Relaxed structures from a DFT study of interstitial O inside the layer in free-standing monolayer BiOCl

They can include metastable forms and reference structures, such as a clean host or a free molecule. Learned potentials proposed many of the starting structures, and made any amorphous part.

A slab (Bi50Cl50O51, charge +1, net moment 1 μB), relaxed in r2SCAN+rVV10:
151
Lattice="19.2536 0 0 0 19.2536 0 0 0 21" pbc="T T F"
Cl 3.818 0.034 7.826
Cl 15.436 0.035 7.826
Cl 3.819 3.811 7.823
Cl 15.436 3.813 7.823
Cl 0.005 3.99 7.765
Cl 0.001 11.551 7.845
Cl 3.867 11.551 7.839
Cl 15.388 11.55 7.838
Cl -0.001 19.099 7.765
Cl 7.707 0.016 7.868
Cl 11.549 0.016 7.868
Cl 7.706 3.835 7.868
Cl 11.548 3.835 7.868
Cl 0.002 7.705 7.87
Cl 3.85 7.687 7.86
Cl 7.701 7.682 7.863
Cl 11.554 7.681 7.863
Cl 15.406 7.685 7.859
Cl 7.708 11.551 7.851
Cl 11.546 11.551 7.851
Cl 0 15.393 7.872
Cl 3.85 15.414 7.86
Cl 7.701 15.421 7.864
Cl 11.553 15.421 7.864
Cl 15.403 15.413 7.86
Bi 2.15 1.934 9.111
Bi 17.102 1.933 9.113
Bi 1.899 5.76 9.24
Bi 17.35 5.762 9.24
Bi 1.944 9.629 9.201
Bi 5.788 9.63 9.218
Bi 9.626 9.625 9.234
Bi 13.465 9.631 9.218
Bi 17.31 9.63 9.2
Bi 1.943 13.482 9.201
Bi 5.787 13.476 9.218
Bi 9.626 13.482 9.234
Bi 13.465 13.478 9.218
Bi 17.31 13.483 9.201
Bi 1.901 17.351 9.241
Bi 17.353 17.353 9.241
Bi 5.869 1.925 9.26
Bi 9.626 1.926 9.266
Bi 13.382 1.926 9.26
Bi 5.786 5.787 9.261
Bi 9.626 5.774 9.255
Bi 13.466 5.788 9.26
Bi 5.785 17.319 9.261
Bi 9.626 17.332 9.256
Bi 13.467 17.32 9.261
O -0.001 1.917 9.899
O 1.887 0.015 10.533
O 5.783 0.007 10.516
O 13.471 0.007 10.516
O 17.365 0.017 10.531
O 3.865 1.925 10.485
O 7.713 1.926 10.534
O 11.54 1.926 10.534
O 15.388 1.927 10.485
O 1.888 3.832 10.528
O 5.782 3.844 10.516
O 13.471 3.845 10.516
O 17.367 3.833 10.529
O 9.627 3.857 10.529
O 0 5.824 10.536
O 3.845 5.768 10.509
O 7.697 5.778 10.517
O 11.557 5.779 10.517
O 15.409 5.767 10.508
O 1.924 7.723 10.501
O 5.778 7.699 10.498
O 9.627 7.7 10.513
O 13.476 7.699 10.498
O 17.33 7.722 10.499
O 0 9.644 10.472
O 3.862 9.629 10.482
O 7.702 9.623 10.499
O 11.552 9.623 10.499
O 15.392 9.629 10.481
O 1.934 11.552 10.479
O 5.785 11.552 10.484
O 9.627 11.552 10.495
O 13.469 11.552 10.484
O 17.32 11.552 10.478
O 0 13.46 10.473
O 3.862 13.475 10.482
O 7.702 13.481 10.499
O 11.551 13.481 10.499
O 15.391 13.475 10.482
O 1.924 15.382 10.502
O 5.779 15.405 10.498
O 9.627 15.405 10.513
O 13.475 15.405 10.498
O 17.329 15.381 10.501
O -0.001 17.28 10.537
O 3.846 17.336 10.51
O 7.697 17.326 10.517
O 11.557 17.327 10.518
O 15.407 17.337 10.511
O 9.627 19.248 10.53
O 0.001 1.924 11.238
Bi 0 11.553 11.739
Bi 3.854 11.553 11.746
Bi 15.399 11.555 11.746
Bi 3.833 3.856 11.778
Bi 7.698 3.867 11.807
Bi 11.552 3.868 11.806
Bi 15.414 3.856 11.778
Bi 3.852 7.718 11.752
Bi 7.703 7.714 11.781
Bi 11.549 7.715 11.78
Bi 15.4 7.719 11.751
Bi 0 7.812 11.759
Bi 7.7 11.553 11.764
Bi 11.553 11.554 11.763
Bi -0.001 15.295 11.759
Bi 3.853 15.389 11.752
Bi 7.703 15.391 11.781
Bi 11.55 15.392 11.781
Bi 15.4 15.39 11.752
Bi 7.698 19.238 11.807
Bi 11.553 19.239 11.807
Bi 3.833 19.251 11.778
Bi 15.42 19.251 11.779
Bi 19.249 4.117 11.955
Bi 0.002 18.987 11.959
Cl 5.776 1.925 13.143
Cl 13.48 1.926 13.144
Cl 5.769 5.771 13.149
Cl 13.488 5.771 13.149
Cl 1.922 9.642 13.141
Cl 5.776 9.628 13.137
Cl 9.628 9.626 13.145
Cl 13.48 9.627 13.137
Cl 17.332 9.641 13.141
Cl 1.922 13.459 13.142
Cl 5.776 13.475 13.137
Cl 9.627 13.477 13.145
Cl 13.478 13.473 13.137
Cl 17.331 13.458 13.142
Cl 5.771 17.331 13.149
Cl 13.484 17.33 13.149
Cl 1.993 1.921 13.234
Cl 9.627 1.926 13.163
Cl 17.262 1.923 13.235
Cl 1.948 5.816 13.206
Cl 9.628 5.783 13.161
Cl 17.309 5.817 13.207
Cl 1.948 17.284 13.209
Cl 9.627 17.321 13.161
Cl 17.304 17.283 13.208

A slab (Bi50Cl50O51, charge +2), relaxed in HSE06:
151
Lattice="19.2772 0 0 0 19.2772 0 0 0 21" pbc="T T F"
Cl 15.26 15.259 7.565
Cl 11.532 0.038 7.914
Cl 7.701 7.7 7.945
Cl 11.576 7.659 7.94
Cl 15.441 7.662 7.931
Cl 0.04 11.532 7.914
Cl 11.524 11.523 7.909
Cl 15.406 11.466 7.878
Cl 7.66 11.575 7.941
Cl 7.663 15.44 7.931
Cl 11.467 15.405 7.878
Cl 19.259 15.475 7.861
Cl 15.475 19.259 7.861
Cl 7.688 0.009 7.952
Cl 15.563 3.735 7.968
Cl 3.85 3.849 7.991
Cl 11.61 3.816 7.952
Cl 19.249 3.768 7.992
Cl 7.705 3.854 7.957
Cl 0.009 7.688 7.951
Cl 3.855 7.704 7.957
Cl 3.817 11.608 7.952
Cl 3.736 15.562 7.968
Cl 3.77 19.248 7.993
Cl 19.272 19.271 8.051
Bi 16.95 16.95 8.645
Bi 9.653 1.928 9.309
Bi 13.51 1.919 9.328
Bi 17.45 2.02 9.33
Bi 5.806 5.806 9.322
Bi 9.643 5.786 9.318
Bi 13.5 5.774 9.334
Bi 17.357 5.811 9.335
Bi 5.786 9.644 9.318
Bi 9.635 9.635 9.312
Bi 13.484 9.606 9.29
Bi 17.328 9.591 9.292
Bi 1.928 9.653 9.309
Bi 13.429 13.43 9.27
Bi 17.351 13.351 9.251
Bi 1.918 13.51 9.329
Bi 5.773 13.5 9.334
Bi 9.606 13.484 9.291
Bi 9.591 17.328 9.292
Bi 2.019 17.449 9.331
Bi 5.81 17.357 9.336
Bi 13.351 17.351 9.251
Bi 1.959 1.959 9.442
Bi 5.811 1.972 9.359
Bi 1.972 5.811 9.359
O 17.297 15.39 10.299
O 15.391 17.297 10.299
O 15.406 9.62 10.55
O 13.462 11.539 10.538
O 17.349 11.53 10.543
O 15.404 13.434 10.452
O 11.54 13.462 10.538
O 9.62 15.406 10.55
O 13.435 15.403 10.452
O 11.531 17.349 10.543
O 17.902 17.9 10.538
O 5.801 0.008 10.608
O 9.629 0.005 10.571
O 15.497 1.835 10.601
O 7.719 1.943 10.599
O 11.582 1.915 10.572
O 13.539 3.808 10.586
O 5.807 3.879 10.607
O 9.66 3.856 10.593
O 17.385 3.862 10.609
O 0.009 5.801 10.608
O 3.879 5.807 10.607
O 7.725 5.791 10.587
O 11.591 5.754 10.58
O 15.438 5.766 10.592
O 1.943 7.718 10.599
O 5.791 7.725 10.587
O 9.646 7.699 10.578
O 13.493 7.684 10.569
O 17.348 7.711 10.586
O 0.006 9.629 10.571
O 7.699 9.645 10.578
O 11.555 9.618 10.567
O 3.856 9.66 10.593
O 1.916 11.582 10.572
O 5.754 11.59 10.58
O 9.618 11.554 10.567
O 3.808 13.539 10.587
O 7.684 13.492 10.569
O 19.238 13.475 10.555
O 5.766 15.438 10.592
O 1.836 15.497 10.602
O 7.711 17.348 10.586
O 3.863 17.385 10.61
O 13.475 19.238 10.554
O 3.899 1.958 10.661
O 1.958 3.898 10.661
O 1.978 0.067 10.755
O 0.068 1.978 10.755
O 19.225 17.604 10.867
O 17.604 19.224 10.867
Bi 15.468 15.467 11.667
Bi 11.565 3.855 11.831
Bi 7.716 7.717 11.843
Bi 11.566 7.71 11.841
Bi 15.415 7.707 11.848
Bi 11.544 11.544 11.832
Bi 19.257 11.523 11.83
Bi 3.854 11.565 11.831
Bi 7.71 11.567 11.841
Bi 15.377 11.574 11.787
Bi 7.708 15.415 11.848
Bi 11.575 15.378 11.787
Bi 11.524 19.258 11.83
Bi 3.973 0.022 11.91
Bi 7.744 0.013 11.86
Bi 15.446 3.838 11.852
Bi 3.913 3.914 11.885
Bi 7.74 3.87 11.862
Bi 0.022 3.974 11.91
Bi 0.014 7.744 11.86
Bi 3.87 7.741 11.862
Bi 19.237 15.317 11.863
Bi 3.838 15.447 11.853
Bi 15.319 19.236 11.861
Bi 0.281 0.283 12.243
Cl 13.486 13.486 13.131
Cl 17.319 13.514 13.127
Cl 13.514 17.319 13.127
Cl 13.609 1.772 13.22
Cl 9.67 1.911 13.225
Cl 13.528 5.746 13.21
Cl 5.814 5.813 13.241
Cl 9.678 5.768 13.218
Cl 17.331 5.797 13.237
Cl 9.642 9.641 13.211
Cl 13.486 9.636 13.193
Cl 1.911 9.669 13.225
Cl 5.768 9.676 13.218
Cl 17.347 9.65 13.2
Cl 5.746 13.527 13.21
Cl 9.636 13.485 13.193
Cl 1.772 13.608 13.22
Cl 5.798 17.33 13.237
Cl 9.651 17.346 13.2
Cl 5.842 1.943 13.264
Cl 17.352 1.914 13.281
Cl 1.943 5.841 13.264
Cl 17.15 17.149 13.282
Cl 1.915 17.351 13.281
Cl 2.027 2.026 13.435

A slab (Bi50Cl50O51, charge +2, net moment 2 μB), relaxed in HSE06:
151
Lattice="19.2772 0 0 0 19.2772 0 0 0 21" pbc="T T F"
Cl 15.375 0.086 7.576
Cl 3.902 3.773 7.577
Cl 7.738 0.006 7.833
Cl 11.546 0.002 7.844
Cl 0.144 3.937 7.817
Cl 7.731 3.855 7.845
Cl 11.537 3.85 7.833
Cl 15.416 3.874 7.813
Cl 19.132 19.2 7.814
Cl 3.866 19.261 7.81
Cl 0.004 7.733 7.908
Cl 3.855 7.742 7.868
Cl 7.694 7.706 7.86
Cl 11.562 7.72 7.858
Cl 15.432 7.711 7.879
Cl 0.001 11.565 7.879
Cl 3.853 11.577 7.861
Cl 7.708 11.575 7.855
Cl 11.569 11.555 7.855
Cl 15.425 11.553 7.861
Cl -0.002 15.398 7.907
Cl 3.847 15.42 7.879
Cl 7.714 15.412 7.857
Cl 11.582 15.425 7.859
Cl 15.425 15.39 7.867
Bi 16.941 1.659 8.86
Bi 2.338 2.194 8.859
Bi 5.948 1.884 9.211
Bi 9.639 1.928 9.242
Bi 13.329 1.969 9.211
Bi 9.635 5.792 9.244
Bi 13.469 5.82 9.237
Bi 9.636 9.644 9.241
Bi 17.335 9.623 9.232
Bi 1.966 9.669 9.22
Bi 5.797 9.659 9.23
Bi 13.466 9.651 9.223
Bi 1.942 13.509 9.232
Bi 5.812 13.482 9.223
Bi 9.642 13.489 9.241
Bi 13.481 13.473 9.23
Bi 17.312 13.462 9.219
Bi 5.808 17.313 9.236
Bi 9.642 17.34 9.244
Bi 1.886 5.842 9.287
Bi 5.826 5.837 9.26
Bi 17.338 5.779 9.315
Bi 13.451 17.295 9.26
Bi 17.389 17.288 9.286
Bi 1.938 17.352 9.315
O 0.002 1.927 9.892
O 17.182 0.034 10.308
O 2.096 3.821 10.307
O 3.907 1.88 10.379
O 15.37 1.975 10.38
O 13.501 0.003 10.46
O 7.737 1.93 10.505
O 11.54 1.925 10.505
O 5.776 3.851 10.46
O 9.635 3.871 10.5
O 13.431 3.862 10.464
O 3.87 5.821 10.511
O 7.701 5.795 10.5
O 11.553 5.808 10.504
O 15.384 5.797 10.493
O 5.799 7.725 10.501
O 9.626 7.719 10.508
O 13.48 7.726 10.504
O 17.354 7.703 10.544
O 1.935 7.773 10.54
O 7.711 9.65 10.508
O 11.555 9.639 10.498
O 15.41 9.628 10.505
O 3.88 9.652 10.501
O 19.275 9.664 10.501
O 1.944 11.57 10.506
O 5.792 11.579 10.499
O 9.639 11.566 10.503
O 13.486 11.553 10.498
O 17.333 11.562 10.505
O 0.003 13.468 10.501
O 3.867 13.504 10.505
O 7.722 13.494 10.498
O 11.567 13.483 10.508
O 15.397 13.481 10.502
O 1.924 15.429 10.543
O 5.797 15.406 10.504
O 9.652 15.413 10.508
O 13.479 15.407 10.502
O 17.343 15.359 10.54
O 3.893 17.336 10.492
O 7.724 17.324 10.504
O 11.577 17.337 10.5
O 15.408 17.311 10.51
O 5.845 19.27 10.464
O 9.642 19.26 10.5
O 0.048 5.833 10.621
O 19.229 17.299 10.621
O 17.384 4.021 10.692
O 1.894 19.111 10.691
O 0 1.927 11.098
Bi 3.913 0.039 11.714
Bi 15.362 3.814 11.715
Bi 3.852 3.867 11.687
Bi 15.369 7.753 11.745
Bi 3.909 15.379 11.745
Bi 15.426 19.265 11.688
Bi 7.695 3.869 11.773
Bi 11.536 3.893 11.786
Bi 3.891 7.735 11.768
Bi 7.724 7.739 11.783
Bi 11.546 7.724 11.776
Bi 0.041 7.874 11.793
Bi 0.001 11.566 11.764
Bi 3.864 11.57 11.762
Bi 7.715 11.57 11.766
Bi 11.562 11.563 11.766
Bi 15.414 11.562 11.762
Bi 19.235 15.258 11.792
Bi 7.731 15.408 11.776
Bi 11.554 15.393 11.784
Bi 15.385 15.396 11.768
Bi 7.742 19.239 11.786
Bi 11.582 19.262 11.774
Bi 19.01 4.26 12.14
Bi 0.264 18.871 12.139
Cl 5.806 1.927 13.095
Cl 9.638 1.928 13.126
Cl 13.472 1.931 13.097
Cl 5.784 5.772 13.125
Cl 9.626 5.78 13.144
Cl 13.462 5.779 13.136
Cl 5.792 9.641 13.147
Cl 13.498 9.62 13.146
Cl 5.778 13.511 13.146
Cl 13.485 13.49 13.148
Cl 5.813 17.353 13.136
Cl 9.649 17.353 13.145
Cl 13.493 17.36 13.126
Cl 2.004 1.788 13.181
Cl 17.274 2.068 13.181
Cl 1.947 5.788 13.189
Cl 9.628 9.634 13.151
Cl 1.923 9.665 13.172
Cl 17.352 9.656 13.161
Cl 1.928 13.474 13.16
Cl 9.648 13.496 13.151
Cl 17.357 13.466 13.173
Cl 17.335 17.346 13.192
Cl 17.434 5.824 13.424
Cl 1.844 17.309 13.424

A slab (Bi50Cl50O51, charge +2), relaxed in HSE06:
151
Lattice="19.2772 0 0 0 19.2772 0 0 0 21" pbc="T T F"
Cl 15.387 0.084 7.595
Cl 3.89 3.773 7.594
Cl 7.737 0.006 7.833
Cl 11.55 0.003 7.844
Cl 11.54 3.85 7.832
Cl 0.146 3.926 7.814
Cl 7.727 3.853 7.844
Cl 15.418 3.87 7.813
Cl 19.134 19.207 7.816
Cl 3.861 19.263 7.813
Cl 0.004 7.735 7.903
Cl 3.854 7.742 7.866
Cl 7.693 7.707 7.858
Cl 11.562 7.72 7.856
Cl 15.434 7.71 7.876
Cl 0 11.566 7.877
Cl 3.851 11.58 7.86
Cl 7.708 11.577 7.854
Cl 11.57 11.556 7.854
Cl 15.426 11.553 7.86
Cl 3.844 15.422 7.877
Cl 7.715 15.413 7.857
Cl 11.584 15.426 7.858
Cl 15.423 15.39 7.866
Cl 19.275 15.397 7.903
Bi 16.957 1.669 8.884
Bi 2.321 2.187 8.881
Bi 5.942 1.888 9.211
Bi 9.639 1.928 9.239
Bi 13.335 1.967 9.211
Bi 9.635 5.791 9.242
Bi 13.469 5.818 9.234
Bi 9.636 9.643 9.239
Bi 17.335 9.625 9.23
Bi 1.963 9.667 9.218
Bi 5.796 9.658 9.228
Bi 13.467 9.651 9.221
Bi 1.942 13.509 9.23
Bi 5.811 13.482 9.221
Bi 9.642 13.49 9.239
Bi 13.482 13.475 9.229
Bi 17.315 13.465 9.219
Bi 5.808 17.315 9.235
Bi 9.642 17.341 9.242
Bi 1.889 5.839 9.284
Bi 5.824 5.837 9.258
Bi 17.336 5.782 9.307
Bi 13.452 17.296 9.258
Bi 17.387 17.294 9.285
Bi 1.94 17.351 9.309
O 0.001 1.924 9.887
O 17.191 0.032 10.321
O 2.086 3.824 10.32
O 3.904 1.883 10.388
O 15.372 1.972 10.389
O 13.501 0.003 10.461
O 7.735 1.93 10.502
O 11.542 1.926 10.502
O 5.776 3.852 10.461
O 9.635 3.871 10.498
O 13.436 3.863 10.463
O 3.869 5.819 10.509
O 7.7 5.795 10.499
O 11.554 5.807 10.501
O 15.387 5.796 10.49
O 5.797 7.725 10.499
O 9.626 7.719 10.506
O 13.481 7.725 10.502
O 17.353 7.703 10.539
O 1.935 7.77 10.537
O 7.711 9.65 10.506
O 11.556 9.638 10.496
O 15.411 9.628 10.503
O 3.879 9.652 10.5
O 19.275 9.663 10.499
O 1.943 11.571 10.504
O 5.791 11.58 10.497
O 9.639 11.567 10.501
O 13.486 11.553 10.497
O 17.334 11.562 10.503
O 0.002 13.47 10.5
O 3.867 13.505 10.503
O 7.722 13.495 10.496
O 11.567 13.483 10.507
O 15.398 13.482 10.5
O 1.924 15.43 10.54
O 5.797 15.408 10.503
O 9.652 15.414 10.506
O 13.48 15.408 10.5
O 17.342 15.363 10.538
O 3.891 17.337 10.492
O 7.724 17.326 10.502
O 11.577 17.338 10.499
O 15.409 17.314 10.509
O 5.842 19.27 10.464
O 9.643 19.262 10.498
O 0.045 5.831 10.609
O 19.232 17.301 10.611
O 17.382 4.011 10.676
O 1.897 19.119 10.679
O 0 1.926 11.104
Bi 3.912 0.037 11.715
Bi 15.365 3.819 11.714
Bi 3.853 3.868 11.691
Bi 15.369 7.753 11.743
Bi 3.908 15.381 11.744
Bi 15.423 19.264 11.691
Bi 7.696 3.87 11.771
Bi 11.537 3.891 11.783
Bi 3.889 7.735 11.766
Bi 7.723 7.738 11.781
Bi 11.547 7.724 11.773
Bi 0.039 7.868 11.788
Bi 0.001 11.566 11.762
Bi 3.864 11.569 11.76
Bi 7.715 11.569 11.764
Bi 11.562 11.564 11.763
Bi 15.414 11.563 11.76
Bi 19.237 15.264 11.79
Bi 7.731 15.409 11.773
Bi 11.554 15.394 11.781
Bi 15.388 15.398 11.767
Bi 7.74 19.242 11.783
Bi 11.581 19.263 11.772
Bi 19.017 4.244 12.114
Bi 0.259 18.887 12.116
Cl 5.807 1.925 13.098
Cl 9.639 1.928 13.125
Cl 13.472 1.931 13.097
Cl 5.783 5.771 13.124
Cl 9.626 5.779 13.142
Cl 13.466 5.781 13.134
Cl 5.792 9.644 13.145
Cl 9.628 9.635 13.148
Cl 13.499 9.62 13.143
Cl 5.778 13.513 13.144
Cl 9.649 13.498 13.148
Cl 13.485 13.49 13.146
Cl 5.812 17.353 13.135
Cl 9.652 17.355 13.142
Cl 13.495 17.363 13.125
Cl 1.996 1.786 13.183
Cl 17.285 2.072 13.182
Cl 1.943 5.785 13.184
Cl 1.921 9.665 13.168
Cl 17.352 9.653 13.157
Cl 1.924 13.479 13.157
Cl 17.356 13.468 13.169
Cl 17.336 17.346 13.187
Cl 17.433 5.816 13.402
Cl 1.844 17.318 13.406

A slab (Bi50Cl50O51, charge +1, net moment 1 μB), relaxed in HSE06:
151
Lattice="19.2772 0 0 0 19.2772 0 0 0 21" pbc="T T F"
Cl 3.814 0.049 7.826
Cl 15.466 0.051 7.825
Cl 3.811 3.802 7.818
Cl 15.467 3.803 7.821
Cl 0.005 4.065 7.768
Cl 19.274 19.054 7.766
Cl 7.72 0.021 7.884
Cl 11.558 0.021 7.885
Cl 7.72 3.835 7.884
Cl 11.558 3.834 7.884
Cl -0.001 7.731 7.896
Cl 3.859 7.713 7.88
Cl 7.71 7.695 7.886
Cl 11.568 7.694 7.886
Cl 15.419 7.71 7.879
Cl -0.001 11.564 7.87
Cl 3.874 11.565 7.863
Cl 7.717 11.565 7.874
Cl 11.56 11.564 7.874
Cl 15.403 11.564 7.863
Cl 0 15.395 7.897
Cl 3.861 15.418 7.88
Cl 7.711 15.436 7.886
Cl 11.567 15.437 7.886
Cl 15.416 15.417 7.881
Bi 2.208 1.942 9.099
Bi 17.069 1.936 9.101
Bi 1.949 9.639 9.233
Bi 5.795 9.643 9.248
Bi 13.48 9.645 9.248
Bi 17.329 9.641 9.234
Bi 1.948 13.499 9.234
Bi 5.796 13.49 9.248
Bi 13.481 13.491 9.249
Bi 17.329 13.5 9.233
Bi 5.903 1.925 9.286
Bi 9.637 1.928 9.297
Bi 13.372 1.927 9.286
Bi 1.896 5.765 9.268
Bi 5.799 5.8 9.296
Bi 9.637 5.782 9.289
Bi 13.475 5.802 9.296
Bi 17.376 5.77 9.268
Bi 9.638 9.638 9.268
Bi 9.638 13.496 9.268
Bi 5.798 17.332 9.296
Bi 13.478 17.333 9.297
Bi 1.899 17.374 9.269
Bi 9.638 17.35 9.29
Bi 17.381 17.376 9.269
O 0.001 1.918 9.887
O 5.798 0.007 10.531
O 13.48 0.008 10.532
O 17.374 0 10.541
O 3.875 1.927 10.487
O 15.402 1.929 10.488
O 1.905 3.85 10.532
O 5.795 3.849 10.531
O 13.48 3.849 10.531
O 17.376 3.853 10.539
O 3.857 5.78 10.53
O 7.705 5.79 10.541
O 11.571 5.79 10.541
O 15.419 5.78 10.529
O 1.925 7.738 10.529
O 5.787 7.71 10.523
O 9.638 7.71 10.539
O 13.49 7.71 10.523
O 17.351 7.736 10.528
O 3.869 9.64 10.509
O 7.713 9.636 10.525
O 11.564 9.636 10.525
O 15.408 9.64 10.509
O -0.001 9.659 10.501
O 1.939 11.566 10.507
O 5.792 11.566 10.511
O 9.638 11.566 10.521
O 13.485 11.566 10.511
O 17.337 11.566 10.507
O 0 13.474 10.501
O 3.87 13.492 10.509
O 7.714 13.496 10.526
O 11.564 13.496 10.526
O 15.407 13.492 10.509
O 1.926 15.395 10.529
O 5.788 15.421 10.523
O 9.639 15.423 10.539
O 13.489 15.422 10.523
O 17.351 15.394 10.53
O 7.706 17.343 10.541
O 11.571 17.344 10.542
O 3.86 17.352 10.531
O 15.417 17.352 10.532
O 1.902 19.275 10.544
O 7.726 1.928 10.556
O 11.55 1.928 10.555
O 9.638 3.865 10.552
O 0 5.83 10.559
O 0 17.301 10.56
O 9.638 19.268 10.552
O 0.002 1.925 11.187
Bi 3.832 3.86 11.783
Bi 7.703 3.874 11.824
Bi 11.567 3.875 11.824
Bi 15.435 3.86 11.784
Bi 3.86 7.726 11.764
Bi 7.714 7.728 11.801
Bi 11.56 7.728 11.8
Bi 15.415 7.728 11.763
Bi 0.001 7.834 11.776
Bi 0 11.567 11.759
Bi 3.859 11.567 11.763
Bi 7.708 11.567 11.781
Bi 11.568 11.567 11.781
Bi 15.418 11.568 11.764
Bi -0.001 15.3 11.776
Bi 3.86 15.407 11.764
Bi 7.714 15.405 11.801
Bi 11.562 15.405 11.801
Bi 15.417 15.409 11.764
Bi 3.832 19.274 11.783
Bi 7.706 19.257 11.825
Bi 11.57 19.258 11.825
Bi 15.445 19.274 11.783
Bi 19.264 4.13 11.968
Bi 0.005 19.001 11.972
Cl 2.012 1.923 13.232
Cl 5.792 1.929 13.16
Cl 9.639 1.929 13.187
Cl 13.488 1.931 13.16
Cl 17.269 1.932 13.232
Cl 1.936 5.801 13.228
Cl 5.782 5.778 13.175
Cl 9.639 5.792 13.188
Cl 13.497 5.776 13.175
Cl 17.344 5.8 13.233
Cl 5.785 9.638 13.165
Cl 9.639 9.635 13.176
Cl 13.493 9.637 13.165
Cl 1.918 9.653 13.172
Cl 17.357 9.652 13.172
Cl 1.92 13.477 13.173
Cl 5.785 13.492 13.166
Cl 9.639 13.495 13.176
Cl 13.491 13.492 13.166
Cl 17.357 13.477 13.173
Cl 1.938 17.328 13.234
Cl 9.639 17.341 13.188
Cl 17.339 17.327 13.232
Cl 5.784 17.354 13.175
Cl 13.494 17.354 13.175

A slab (Bi50Cl50O51, charge +1, net moment 1 μB), relaxed in HSE06:
151
Lattice="19.2772 0 0 0 19.2772 0 0 0 21" pbc="T T F"
Cl 15.532 3.894 7.667
Cl 19.162 15.388 7.666
Cl 11.51 3.892 7.846
Cl 7.689 7.714 7.842
Cl 11.554 7.715 7.846
Cl 19.263 7.733 7.846
Cl 3.859 11.57 7.846
Cl 7.724 11.57 7.842
Cl 15.427 11.55 7.846
Cl 3.902 15.393 7.847
Cl 3.881 0.016 7.885
Cl 7.706 0.003 7.867
Cl 15.389 0.121 7.897
Cl 3.848 3.85 7.873
Cl 0.014 3.864 7.854
Cl 7.686 3.853 7.852
Cl 3.854 7.717 7.852
Cl 15.43 7.733 7.852
Cl 11.559 11.567 7.851
Cl 19.259 11.551 7.851
Cl 7.727 15.43 7.852
Cl 11.567 15.434 7.871
Cl 15.395 15.416 7.85
Cl 0.015 19.17 7.905
Cl 11.531 19.27 7.882
Bi 17.561 17.039 9.05
Bi 17.127 2.245 9.05
Bi 5.751 1.934 9.235
Bi 9.599 1.963 9.229
Bi 5.779 5.804 9.232
Bi 9.605 5.806 9.231
Bi 17.367 5.904 9.239
Bi 1.936 9.632 9.25
Bi 5.788 9.639 9.24
Bi 9.627 9.645 9.24
Bi 17.345 9.642 9.248
Bi 13.478 9.651 9.25
Bi 17.327 13.379 9.236
Bi 5.809 13.478 9.23
Bi 9.635 13.48 9.23
Bi 13.473 13.491 9.249
Bi 5.814 17.322 9.229
Bi 9.66 17.351 9.233
Bi 1.901 1.927 9.304
Bi 13.428 1.939 9.263
Bi 1.941 5.792 9.251
Bi 13.423 5.837 9.258
Bi 1.992 13.447 9.256
Bi 1.985 17.343 9.267
Bi 13.512 17.354 9.296
O 15.333 2.238 10.324
O 0.079 17.042 10.322
O 5.794 0 10.502
O 9.62 0.006 10.5
O 3.839 1.92 10.535
O 7.7 1.941 10.503
O 11.509 1.949 10.535
O 1.936 3.889 10.509
O 5.763 3.864 10.505
O 9.611 3.883 10.496
O 13.393 3.934 10.523
O 17.386 3.918 10.472
O 0.006 5.837 10.493
O 3.862 5.797 10.511
O 7.686 5.793 10.501
O 11.519 5.829 10.499
O 15.404 5.791 10.477
O 1.945 7.726 10.511
O 5.777 7.722 10.497
O 9.61 7.726 10.506
O 13.472 7.713 10.507
O 17.341 7.734 10.518
O 0.01 9.644 10.507
O 3.863 9.649 10.504
O 7.707 9.642 10.501
O 11.551 9.635 10.504
O 15.404 9.64 10.507
O 1.942 11.57 10.507
O 5.805 11.558 10.505
O 9.637 11.562 10.496
O 13.469 11.558 10.51
O 17.35 11.55 10.516
O 15.407 13.447 10.492
O 0.009 13.493 10.475
O 3.895 13.454 10.499
O 7.728 13.492 10.5
O 11.552 13.488 10.509
O 2.022 15.35 10.522
O 5.802 15.401 10.496
O 9.651 15.421 10.504
O 13.479 15.396 10.506
O 17.304 15.365 10.47
O 3.904 17.335 10.536
O 7.713 17.342 10.502
O 11.575 17.363 10.531
O 13.466 0.055 10.574
O 16.889 0.455 10.602
O 15.302 17.356 10.65
O 17.814 18.832 10.601
O 1.946 19.229 10.581
O 0.115 1.929 10.66
Bi 15.348 3.906 11.728
Bi 0.063 15.376 11.726
Bi 11.54 15.396 11.748
Bi 7.706 0.005 11.764
Bi 11.45 0.047 11.776
Bi 3.873 3.888 11.751
Bi 7.69 3.866 11.758
Bi 11.519 3.901 11.774
Bi 19.239 3.91 11.761
Bi 0.021 7.73 11.79
Bi 3.861 7.722 11.774
Bi 7.699 7.72 11.766
Bi 11.526 7.734 11.778
Bi 15.4 7.723 11.775
Bi 3.888 11.55 11.778
Bi 0.015 11.561 11.774
Bi 7.715 11.564 11.765
Bi 11.553 11.562 11.773
Bi 15.393 11.554 11.789
Bi 3.895 15.382 11.774
Bi 7.723 15.419 11.758
Bi 15.45 15.372 11.756
Bi 3.962 19.235 11.779
Bi 15.123 19.039 12.035
Bi 0.291 0.249 12.05
Cl 17.355 5.836 13.141
Cl 17.345 9.643 13.148
Cl 17.333 13.453 13.139
Cl 5.793 1.922 13.161
Cl 9.603 1.918 13.172
Cl 13.458 1.977 13.173
Cl 17.491 1.953 13.194
Cl 1.938 5.831 13.162
Cl 5.765 5.783 13.156
Cl 9.605 5.809 13.161
Cl 13.462 5.817 13.158
Cl 5.786 9.647 13.163
Cl 9.629 9.639 13.163
Cl 13.489 9.633 13.159
Cl 1.924 9.653 13.159
Cl 1.951 13.466 13.157
Cl 5.809 13.474 13.161
Cl 9.65 13.503 13.155
Cl 13.477 13.457 13.16
Cl 1.956 17.305 13.175
Cl 17.21 17.343 13.18
Cl 5.812 17.363 13.173
Cl 9.625 17.361 13.16
Cl 1.962 1.895 13.334
Cl 13.461 17.396 13.327
